Relaxed structures: Pm-3m ScAl3(110) on P6/mmm YGa2(10-11)

4 cells of ScAl3(110) on 4 of YGa2(10-11), with [001] along [1-10-1]; the film is strained by +1.8% and −4.9% in the plane and +0.4% along its normal. The learned potential PET-MAD placed the film on the substrate, for up to three pairs of terminations. DFT then relaxed up to 6 Å on each side of the interface, with the rest of the substrate held and the rest of the film rigid, and the same atoms of each slab alone.

The interface (48 Al, 40 Ga, 16 Sc and 20 Y atoms), relaxed in r2SCAN+rVV10:
124
Lattice="6.2457 5.4681 0 -4.1638 10.9363 0 0 0 38.4" pbc="T T F"
Ga 2.072 3.343 7.373
Ga -0.01 8.811 7.373
Ga 4.154 8.811 7.373
Ga 2.072 14.279 7.373
Y -0.011 1.321 7.772
Y -2.093 6.789 7.772
Y 2.071 6.789 7.772
Y -0.011 12.257 7.772
Ga -0.01 4.479 8.023
Ga 4.154 4.479 8.023
Ga -2.092 9.947 8.023
Ga 2.072 9.947 8.023
Ga -0.004 6.064 9.957
Ga 4.16 6.064 9.957
Ga -2.086 11.532 9.957
Ga 2.078 11.532 9.957
Y 2.082 3.807 10.459
Y 0 9.275 10.459
Y 4.163 9.275 10.459
Y 2.082 14.743 10.459
Ga -0.004 1.441 10.884
Ga -2.086 6.91 10.884
Ga 2.078 6.91 10.884
Ga -0.004 12.378 10.884
Ga 0 3.05 12.673
Ga -2.082 8.518 12.673
Ga 2.082 8.518 12.673
Ga 0 13.986 12.673
Y 0 6.18 13.125
Y 4.164 6.18 13.125
Y -2.082 11.649 13.125
Y 2.082 11.649 13.125
Ga 2.082 3.843 13.577
Ga 0 9.311 13.577
Ga 4.164 9.311 13.577
Ga 2.082 14.779 13.577
Ga 2.112 5.425 15.355
Ga 4.16 10.83 15.443
Ga -4.101 10.888 15.397
Ga -0.066 10.859 15.43
Y 0.024 13.988 15.748
Y -2.104 8.499 15.843
Y 0.066 3.077 15.919
Y 2.062 8.562 15.865
Ga 0.019 6.26 16.221
Ga 4.206 6.391 16.198
Ga 2.045 11.671 16.35
Ga -2.095 11.795 16.492
Y 2.23 5.457 18.277
Ga -0.002 7.58 18.303
Ga 4.31 7.807 18.29
Y 1.865 16.107 18.35
Y -2.033 5.396 18.49
Y -0.063 10.689 18.479
Ga 1.956 12.927 18.511
Ga -0.274 14.058 18.66
Ga -2.183 8.661 18.818
Ga 2.018 8.573 19.207
Ga -2.242 12.552 19.32
Ga 0.179 3.544 19.419
Al 2.697 3.993 20.934
Al 2.135 10.739 20.89
Al -0.338 1.267 20.954
Sc 0.807 6.018 20.959
Al -0.993 8.051 20.969
Sc 4.013 8.667 21.03
Sc 0.358 12.847 21.028
Sc -2.686 10.182 21.069
Al -1.657 5.665 22.29
Al 0.21 3.617 22.404
Al 3.332 6.323 22.385
Al 1.548 8.383 22.378
Al -0.234 10.451 22.352
Al -2.084 12.534 22.447
Al 2.824 13.209 22.431
Al 1.037 15.248 22.362
Al 0.879 6 23.847
Sc -0.934 8.056 23.835
Sc -0.416 1.227 23.866
Sc 2.72 3.962 23.858
Al 4.008 8.745 23.868
Al -2.758 10.11 23.9
Sc 2.181 10.782 23.852
Al 0.374 12.84 23.887
Al 0.229 3.625 25.303
Al -1.583 5.66 25.285
Al 3.348 6.351 25.297
Al 1.541 8.391 25.294
Al -0.283 10.453 25.3
Al -2.097 12.502 25.305
Al 2.832 13.187 25.295
Al 1.027 15.228 25.299
Al -0.416 1.221 26.772
Al 2.706 3.955 26.772
Sc 0.886 6.009 26.788
Al -0.937 8.056 26.772
Sc 4.008 8.743 26.788
Sc -2.758 10.11 26.788
Al 2.186 10.79 26.772
Sc 0.365 12.845 26.788
Al 0.231 3.625 28.244
Al -1.58 5.659 28.242
Al 3.353 6.359 28.244
Al 1.543 8.393 28.242
Al -0.29 10.46 28.244
Al -2.1 12.494 28.242
Al 2.833 13.194 28.244
Al 1.023 15.228 28.242
Sc -0.416 1.225 29.611
Sc 2.707 3.959 29.611
Sc -0.936 8.06 29.611
Sc 2.186 10.794 29.611
Al 0.884 6.008 29.903
Al 4.007 8.742 29.903
Al -2.759 10.109 29.903
Al 0.364 12.843 29.903
Al 0.218 3.64 31.094
Al -1.561 5.643 31.093
Al 3.341 6.374 31.094
Al 1.562 8.377 31.093
Al -0.302 10.475 31.094
Al -2.082 12.478 31.093
Al 2.821 13.209 31.094
Al 1.041 15.212 31.093

The strained slab of Pm-3m ScAl3(110) alone (48 Al and 16 Sc atoms), relaxed in r2SCAN+rVV10:
64
Lattice="6.2457 5.4681 0 -4.1638 10.9363 0 0 0 24" pbc="T T F"
Al -0.415 1.208 6.949
Al 2.707 3.943 6.949
Sc 0.886 5.994 6.928
Al -0.936 8.044 6.949
Sc 4.009 8.728 6.928
Sc -2.757 10.095 6.928
Al 2.187 10.778 6.949
Sc 0.366 12.829 6.928
Al 0.238 3.597 8.338
Al -1.589 5.657 8.338
Al 3.361 6.331 8.338
Al 1.534 8.39 8.338
Al -0.282 10.432 8.338
Al -2.109 12.492 8.338
Al 2.841 13.166 8.338
Al 1.013 15.226 8.338
Al 0.887 5.993 9.84
Al 4.009 8.727 9.84
Al -2.757 10.094 9.84
Al 0.366 12.828 9.84
Sc -0.415 1.208 9.884
Sc 2.708 3.942 9.884
Sc -0.935 8.043 9.884
Sc 2.188 10.777 9.884
Al 0.229 3.608 11.27
Al -1.577 5.643 11.269
Al 3.351 6.342 11.27
Al 1.546 8.377 11.269
Al -0.292 10.443 11.27
Al -2.098 12.479 11.269
Al 2.831 13.177 11.27
Al 1.025 15.213 11.269
Al -0.414 1.205 12.751
Al 2.708 3.939 12.751
Sc 0.887 5.993 12.768
Al -0.935 8.04 12.751
Sc 4.01 8.727 12.768
Sc -2.756 10.094 12.768
Al 2.188 10.774 12.751
Sc 0.367 12.829 12.768
Al 0.232 3.609 14.223
Al -1.578 5.643 14.221
Al 3.355 6.343 14.223
Al 1.545 8.377 14.221
Al -0.288 10.444 14.223
Al -2.099 12.478 14.221
Al 2.835 13.178 14.223
Al 1.024 15.212 14.221
Sc -0.414 1.209 15.59
Sc 2.709 3.943 15.59
Sc -0.935 8.044 15.59
Sc 2.188 10.778 15.59
Al 0.886 5.992 15.883
Al 4.009 8.726 15.883
Al -2.757 10.093 15.883
Al 0.365 12.827 15.883
Al 0.22 3.624 17.073
Al -1.56 5.627 17.072
Al 3.343 6.358 17.073
Al 1.563 8.361 17.072
Al -0.3 10.459 17.073
Al -2.08 12.462 17.072
Al 2.823 13.193 17.073
Al 1.043 15.196 17.072

The interface (48 Al, 40 Ga, 16 Sc and 20 Y atoms), relaxed in r2SCAN+rVV10:
124
Lattice="6.2457 5.4681 0 -4.1638 10.9363 0 0 0 38.4" pbc="T T F"
Ga 2.072 3.343 7.401
Ga -0.01 8.811 7.401
Ga 4.154 8.811 7.401
Ga 2.072 14.279 7.401
Y -0.011 1.321 7.8
Y -2.093 6.789 7.8
Y 2.071 6.789 7.8
Y -0.011 12.257 7.8
Ga -0.01 4.479 8.051
Ga 4.154 4.479 8.051
Ga -2.092 9.947 8.051
Ga 2.072 9.947 8.051
Ga -0.004 6.064 9.985
Ga 4.16 6.064 9.985
Ga -2.086 11.532 9.985
Ga 2.078 11.532 9.985
Y 2.082 3.807 10.487
Y 0 9.275 10.487
Y 4.163 9.275 10.487
Y 2.082 14.743 10.487
Ga -0.004 1.441 10.912
Ga -2.086 6.91 10.912
Ga 2.078 6.91 10.912
Ga -0.004 12.378 10.912
Ga 0 3.05 12.701
Ga -2.082 8.518 12.701
Ga 2.082 8.518 12.701
Ga 0 13.986 12.701
Y 0 6.18 13.153
Y 4.164 6.18 13.153
Y -2.082 11.649 13.153
Y 2.082 11.649 13.153
Ga 2.082 3.843 13.605
Ga 0 9.311 13.605
Ga 4.164 9.311 13.605
Ga 2.082 14.779 13.605
Ga -0.013 10.879 15.384
Ga 2.073 16.39 15.388
Ga 2.086 5.427 15.458
Ga 4.174 10.854 15.454
Y -0.018 3.081 15.843
Y 2.063 8.517 15.898
Y -2.092 8.552 15.869
Y 0.026 14.07 15.908
Ga 2.068 11.678 16.252
Ga -2.072 11.794 16.258
Ga -0.007 6.228 16.364
Ga 4.159 6.298 16.351
Ga 2 13.233 18.064
Ga 2.178 2.412 18.175
Ga 4.289 7.821 18.33
Ga -0.036 7.621 18.363
Y -0.096 10.831 18.365
Y -4.059 10.917 18.361
Y 4.026 10.936 18.613
Ga 0.114 3.623 18.828
Y 2.335 5.596 18.851
Ga -2.177 8.729 18.861
Ga 1.989 8.823 18.919
Ga 0.128 14.293 19.274
Al 1.928 3.26 20.852
Al 0.034 5.341 20.875
Al 5.038 6.176 20.912
Al 1.576 10.377 20.908
Al -1.701 7.408 20.995
Al 3.371 8.2 20.977
Al -3.455 9.481 20.965
Al -0.322 12.275 20.964
Al 2.572 5.734 22.137
Al -0.977 9.872 22.149
Al -0.505 3.008 22.263
Sc 0.838 7.82 22.314
Al 2.13 12.63 22.3
Sc 0.256 14.659 22.315
Sc -2.851 11.89 22.375
Sc 3.943 10.555 22.478
Al 1.965 3.359 23.774
Al 0.167 5.414 23.769
Al 5.083 6.099 23.761
Al -1.653 7.483 23.808
Al 3.268 8.154 23.808
Al -3.492 9.52 23.79
Al 1.447 10.216 23.775
Al -0.36 12.263 23.78
Sc -0.5 3.026 25.24
Sc 2.617 5.758 25.2
Al 0.815 7.823 25.226
Sc -1.011 9.87 25.235
Al -2.851 11.904 25.236
Al 0.282 14.648 25.219
Al 3.933 10.548 25.276
Sc 2.113 12.598 25.258
Al 1.973 3.376 26.731
Al 0.157 5.418 26.728
Al 5.096 6.11 26.731
Al -1.671 7.477 26.731
Al 3.28 8.152 26.728
Al -3.486 9.519 26.728
Al 1.452 10.211 26.731
Al -0.363 12.253 26.728
Sc 0.802 7.817 28.111
Sc 3.925 10.551 28.111
Sc -2.841 11.918 28.111
Sc 0.282 14.652 28.111
Al -0.498 3.03 28.184
Al 2.624 5.764 28.184
Al -1.019 9.865 28.184
Al 2.104 12.599 28.184
Al 1.975 3.371 29.665
Al 0.151 5.428 29.665
Al 5.097 6.105 29.665
Al -1.669 7.472 29.665
Al 3.274 8.162 29.665
Al -3.492 9.529 29.665
Al 1.454 10.206 29.665
Al -0.369 12.263 29.665
Al 0.8 7.818 31.021
Al 3.923 10.552 31.021
Al -2.843 11.919 31.021
Al 0.28 14.653 31.021
Sc -0.502 3.035 31.097
Sc 2.621 5.769 31.097
Sc -1.023 9.87 31.097
Sc 2.1 12.604 31.097

The strained slab of Pm-3m ScAl3(110) alone (48 Al and 16 Sc atoms), relaxed in r2SCAN+rVV10:
64
Lattice="6.2457 5.4681 0 -4.1638 10.9363 0 0 0 24" pbc="T T F"
Al 1.944 3.386 6.927
Al 0.155 5.396 6.927
Al 5.067 6.12 6.926
Al -1.699 7.487 6.926
Al 3.278 8.13 6.927
Al -3.488 9.497 6.927
Al 1.424 10.221 6.926
Al -0.365 12.231 6.927
Al -0.513 3.023 8.085
Al 2.61 5.757 8.085
Al -1.033 9.858 8.086
Al 2.09 12.592 8.085
Sc 0.789 7.808 8.4
Sc 3.912 10.542 8.4
Sc -2.854 11.909 8.4
Sc 0.269 14.643 8.4
Al 1.945 3.383 9.752
Al 0.154 5.398 9.752
Al 5.068 6.117 9.752
Al -1.698 7.484 9.752
Al 3.277 8.132 9.752
Al -3.489 9.499 9.752
Al 1.424 10.218 9.752
Al -0.366 12.233 9.752
Sc -0.511 3.022 11.217
Sc 2.611 5.757 11.217
Al 0.79 7.808 11.21
Sc -1.032 9.858 11.217
Al 3.913 10.542 11.21
Al -2.853 11.909 11.21
Sc 2.091 12.592 11.217
Al 0.27 14.643 11.21
Al 1.958 3.369 12.707
Al 0.142 5.41 12.704
Al 5.081 6.103 12.707
Al -1.685 7.47 12.707
Al 3.265 8.144 12.704
Al -3.501 9.511 12.704
Al 1.437 10.204 12.707
Al -0.378 12.245 12.704
Sc 0.787 7.809 14.087
Sc 3.91 10.543 14.087
Sc -2.856 11.91 14.087
Sc 0.267 14.645 14.087
Al -0.513 3.023 14.16
Al 2.609 5.757 14.16
Al -1.034 9.858 14.16
Al 2.089 12.592 14.16
Al 1.96 3.363 15.641
Al 0.136 5.421 15.641
Al 5.082 6.097 15.641
Al -1.684 7.464 15.641
Al 3.259 8.155 15.641
Al -3.507 9.522 15.641
Al 1.439 10.198 15.641
Al -0.384 12.256 15.641
Al 0.785 7.81 16.997
Al 3.908 10.544 16.997
Al -2.858 11.912 16.997
Al 0.265 14.645 16.997
Sc -0.517 3.027 17.074
Sc 2.606 5.761 17.074
Sc -1.038 9.863 17.074
Sc 2.085 12.597 17.074
